Relaxed structures: Im-3m Li(100) on Pm-3m PrMg(100)

5 cells of Li(100) on 4 of PrMg(100), with [012] along [010]; the film is strained by +0.7% and +0.7% in the plane and −0.9% along its normal. The learned potential PET-MAD placed the film on the substrate, for up to three pairs of terminations. DFT then relaxed up to 6 Å on each side of the interface, with the rest of the substrate held and the rest of the film rigid, and the same atoms of each slab alone.

The interface (Li35Mg12Pr12), relaxed in r2SCAN+rVV10:
59
Lattice="7.8189 0 0 0 7.8189 0 0 0 34.56" pbc="T T F"
Pr 3.906 3.908 6.567
Pr 7.815 3.908 6.567
Pr 3.906 7.817 6.567
Pr 7.815 7.817 6.567
Mg 1.954 1.954 8.449
Mg 5.863 1.954 8.449
Mg 1.954 5.864 8.449
Mg 5.863 5.864 8.449
Pr 3.905 0.001 10.452
Pr 7.815 0.001 10.452
Pr 3.905 3.911 10.452
Pr 7.815 3.911 10.452
Mg 5.756 1.855 12.433
Mg 5.944 5.954 12.411
Mg 2.074 1.835 12.468
Mg 1.878 5.97 12.453
Pr 7.808 3.805 14.192
Pr 3.936 4.013 14.207
Pr 7.795 0.063 14.469
Pr 3.953 7.705 14.552
Mg 2.263 2.13 16.31
Mg 1.642 5.643 16.3
Mg 5.717 2.204 16.396
Mg 6.12 5.63 16.491
Li 3.897 4.127 17.697
Li 0.435 0.722 17.832
Li 0.133 3.665 17.79
Li 5.603 0.03 18.198
Li 3.076 6.956 18.165
Li 3.377 1.621 19.178
Li 0.151 6.308 19.227
Li 6.262 2.575 19.573
Li 5.159 5.345 19.738
Li 1.99 4.1 19.793
Li 0.942 1.451 20.939
Li 2.689 6.528 21.125
Li 5.731 0.068 21.164
Li 4.196 3.156 21.492
Li 7.36 4.65 21.457
Li 3.413 0.819 23.012
Li 6.54 2.383 23.012
Li 1.849 3.946 23.012
Li 4.976 5.51 23.012
Li 0.285 7.074 23.012
Li 5.756 0.04 24.68
Li 1.065 1.604 24.68
Li 4.192 3.167 24.68
Li 7.32 4.731 24.68
Li 2.629 6.295 24.68
Li 3.41 0.828 26.333
Li 6.538 2.392 26.333
Li 1.846 3.955 26.333
Li 4.974 5.519 26.333
Li 0.283 7.083 26.333
Li 5.752 0.048 28.163
Li 1.061 1.611 28.163
Li 4.189 3.175 28.163
Li 7.316 4.739 28.163
Li 2.625 6.303 28.163

The strained slab of Im-3m Li(100) alone (Li35), relaxed in r2SCAN+rVV10:
35
Lattice="7.8189 0 0 0 7.8189 0 0 0 24" pbc="T T F"
Li 5.769 0.018 6.654
Li 1.078 1.582 6.654
Li 4.206 3.146 6.654
Li 7.333 4.709 6.654
Li 2.642 6.273 6.654
Li 3.424 0.798 8.57
Li 6.552 2.362 8.57
Li 1.861 3.926 8.57
Li 4.988 5.49 8.57
Li 0.297 7.053 8.57
Li 5.771 0.014 10.331
Li 1.08 1.578 10.331
Li 4.207 3.142 10.331
Li 7.335 4.706 10.331
Li 2.643 6.27 10.331
Li 3.426 0.795 12.002
Li 6.554 2.358 12.002
Li 1.862 3.922 12.002
Li 4.99 5.486 12.002
Li 0.299 7.05 12.002
Li 5.77 0.016 13.67
Li 1.079 1.579 13.67
Li 4.206 3.143 13.67
Li 7.334 4.707 13.67
Li 2.642 6.271 13.67
Li 3.424 0.804 15.323
Li 6.551 2.368 15.323
Li 1.86 3.931 15.323
Li 4.987 5.495 15.323
Li 0.296 7.059 15.323
Li 5.766 0.023 17.153
Li 1.075 1.587 17.153
Li 4.202 3.151 17.153
Li 7.33 4.715 17.153
Li 2.638 6.279 17.153

The interface (Li35Mg12Pr12), relaxed in r2SCAN+rVV10:
59
Lattice="7.8189 0 0 0 7.8189 0 0 0 35.84" pbc="T T F"
Mg 1.957 1.947 6.753
Mg 5.866 1.947 6.753
Mg 1.957 5.856 6.753
Mg 5.866 5.856 6.753
Pr 0 3.906 8.787
Pr 3.91 3.906 8.787
Pr 0 7.815 8.787
Pr 3.91 7.815 8.787
Mg 1.955 1.95 10.807
Mg 5.865 1.95 10.807
Mg 1.955 5.86 10.807
Mg 5.865 5.86 10.807
Pr 3.91 0.008 12.74
Pr 0.014 3.906 12.731
Pr 3.88 3.892 12.783
Pr 7.812 7.812 12.801
Mg 5.81 5.8 14.647
Mg 1.949 1.932 14.734
Mg 5.859 2.001 14.678
Mg 1.991 5.878 14.696
Pr 0.032 3.961 16.56
Pr 3.947 7.809 16.572
Pr 7.728 7.751 16.652
Pr 3.873 3.896 16.792
Li 1.871 1.873 18.597
Li 1.834 6.123 18.698
Li 6.493 2.009 18.865
Li 5.876 5.216 18.93
Li 4.5 7.699 19.591
Li 0.555 3.932 20.246
Li 7.186 7.183 20.231
Li 4.315 2.616 20.286
Li 3.394 5.327 20.719
Li 1.923 0.526 20.84
Li 7.148 1.649 22.073
Li 5.875 4.712 22.096
Li 2.514 3.051 22.439
Li 1.041 6.109 22.424
Li 4.306 7.796 22.395
Li 1.822 0.744 24.031
Li 4.95 2.308 24.031
Li 0.259 3.872 24.031
Li 3.386 5.436 24.031
Li 6.514 7 24.031
Li 7.294 1.529 25.7
Li 2.602 3.093 25.7
Li 5.73 4.657 25.7
Li 1.038 6.22 25.7
Li 4.166 7.784 25.7
Li 1.82 0.753 27.353
Li 4.948 2.317 27.353
Li 0.256 3.881 27.353
Li 3.384 5.445 27.353
Li 6.511 7.008 27.353
Li 7.29 1.537 29.183
Li 2.598 3.101 29.183
Li 5.726 4.665 29.183
Li 1.034 6.228 29.183
Li 4.162 7.792 29.183
